Relaxed surfaces of MoTi4C5 (I4/m)

Miller indices refer to the conventional cell with roughly a = 6.8 Å, c = 4.3 Å. A slab's termination, or an adsorbate's site, needn't be the most stable one. Unless it was free, the lattice is the bulk crystal's, which may come from another functional.

A (001) slab (20 C, 4 Mo and 16 Ti atoms), relaxed in RPBE:
40
Lattice="6.8867 0 0 0 6.8867 0 0 0 21.2291" pbc="T T F"
C 4.831 0.695 7.31
C 0.695 2.056 7.31
C 3.443 3.443 7.306
C 6.191 4.831 7.31
C 2.056 6.191 7.31
Ti 2.757 1.378 7.43
Ti 5.509 2.757 7.43
Ti 1.378 4.129 7.43
Ti 4.129 5.509 7.43
Mo 0 0 7.527
C 0 0 9.497
C 2.749 1.371 9.506
C 5.515 2.749 9.506
C 1.371 4.138 9.506
C 4.138 5.515 9.506
Ti 4.805 0.682 9.551
Ti 0.682 2.081 9.551
Mo 3.443 3.443 9.591
Ti 6.204 4.805 9.551
Ti 2.081 6.204 9.551
Mo 0 0 11.638
C 4.815 0.694 11.723
Ti 2.761 1.362 11.678
C 0.694 2.072 11.723
Ti 5.525 2.761 11.678
C 3.443 3.443 11.732
Ti 1.362 4.126 11.678
C 6.192 4.815 11.723
Ti 4.126 5.525 11.678
C 2.072 6.192 11.723
Mo 3.443 3.443 13.702
Ti 4.821 0.686 13.799
Ti 0.686 2.066 13.799
Ti 6.201 4.821 13.799
Ti 2.066 6.201 13.799
C 0 0 13.923
C 2.748 1.387 13.919
C 5.5 2.748 13.919
C 1.387 4.139 13.919
C 4.139 5.5 13.919

A (001) slab with O added as an adsorbate (20 C, 4 Mo, 1 O and 16 Ti atoms), relaxed in RPBE with the first 20 atoms held:
41
Lattice="6.8867 0 0 0 6.8867 0 0 0 21.2291" pbc="T T F"
C 4.831 0.695 6.06
C 0.695 2.056 6.06
C 3.443 3.443 6.056
C 6.191 4.831 6.06
C 2.056 6.191 6.06
Ti 2.757 1.378 6.18
Ti 5.509 2.757 6.18
Ti 1.378 4.129 6.18
Ti 4.129 5.509 6.18
Mo 0 0 6.277
C 0 0 8.247
Ti 4.805 0.682 8.301
C 2.749 1.371 8.256
Ti 0.682 2.081 8.301
C 5.515 2.749 8.256
Mo 3.443 3.443 8.341
C 1.371 4.138 8.256
Ti 6.204 4.805 8.301
C 4.138 5.515 8.256
Ti 2.081 6.204 8.301
Mo 0.005 0.006 10.385
Ti 2.759 1.37 10.413
Ti 5.536 2.766 10.428
Ti 1.347 4.122 10.424
Ti 4.127 5.529 10.418
C 4.815 0.697 10.452
C 0.7 2.075 10.474
C 3.441 3.451 10.464
C 6.202 4.824 10.469
C 2.073 6.192 10.469
Mo 3.506 3.432 12.431
Ti 4.81 0.688 12.525
Ti 2.1 6.266 12.533
Ti 0.675 2.04 12.579
C 5.429 2.71 12.605
Ti 6.182 4.865 12.575
C 0.016 0.006 12.669
C 2.752 1.386 12.678
C 4.168 5.508 12.65
C 1.466 4.155 12.862
O 0.628 3.771 13.857

A (001) slab with O added as an adsorbate (20 C, 4 Mo, 1 O and 16 Ti atoms), relaxed in RPBE with the first 20 atoms held:
41
Lattice="6.8867 0 0 0 6.8867 0 0 0 21.2291" pbc="T T F"
C 4.831 0.695 6.06
C 0.695 2.056 6.06
C 3.443 3.443 6.056
C 6.191 4.831 6.06
C 2.056 6.191 6.06
Ti 2.757 1.378 6.18
Ti 5.509 2.757 6.18
Ti 1.378 4.129 6.18
Ti 4.129 5.509 6.18
Mo 0 0 6.277
C 0 0 8.247
Ti 4.805 0.682 8.301
C 2.749 1.371 8.256
Ti 0.682 2.081 8.301
C 5.515 2.749 8.256
Mo 3.443 3.443 8.341
C 1.371 4.138 8.256
Ti 6.204 4.805 8.301
C 4.138 5.515 8.256
Ti 2.081 6.204 8.301
Ti 2.763 1.362 10.412
Ti 5.518 2.778 10.428
Ti 1.367 4.127 10.421
Ti 4.135 5.516 10.43
Mo 0.001 6.885 10.375
C 4.814 0.686 10.46
C 0.693 2.078 10.452
C 3.436 3.438 10.482
C 6.19 4.823 10.471
C 2.078 6.188 10.472
Ti 4.858 0.747 12.519
Ti 0.667 2.091 12.528
Mo 3.4 3.375 12.485
Ti 1.996 6.242 12.528
C 2.738 1.441 12.645
C 5.524 2.708 12.615
Ti 6.228 4.838 12.577
C 6.882 0.017 12.678
C 1.368 4.155 12.686
C 4.113 5.6 12.857
O 4.473 4.786 13.875
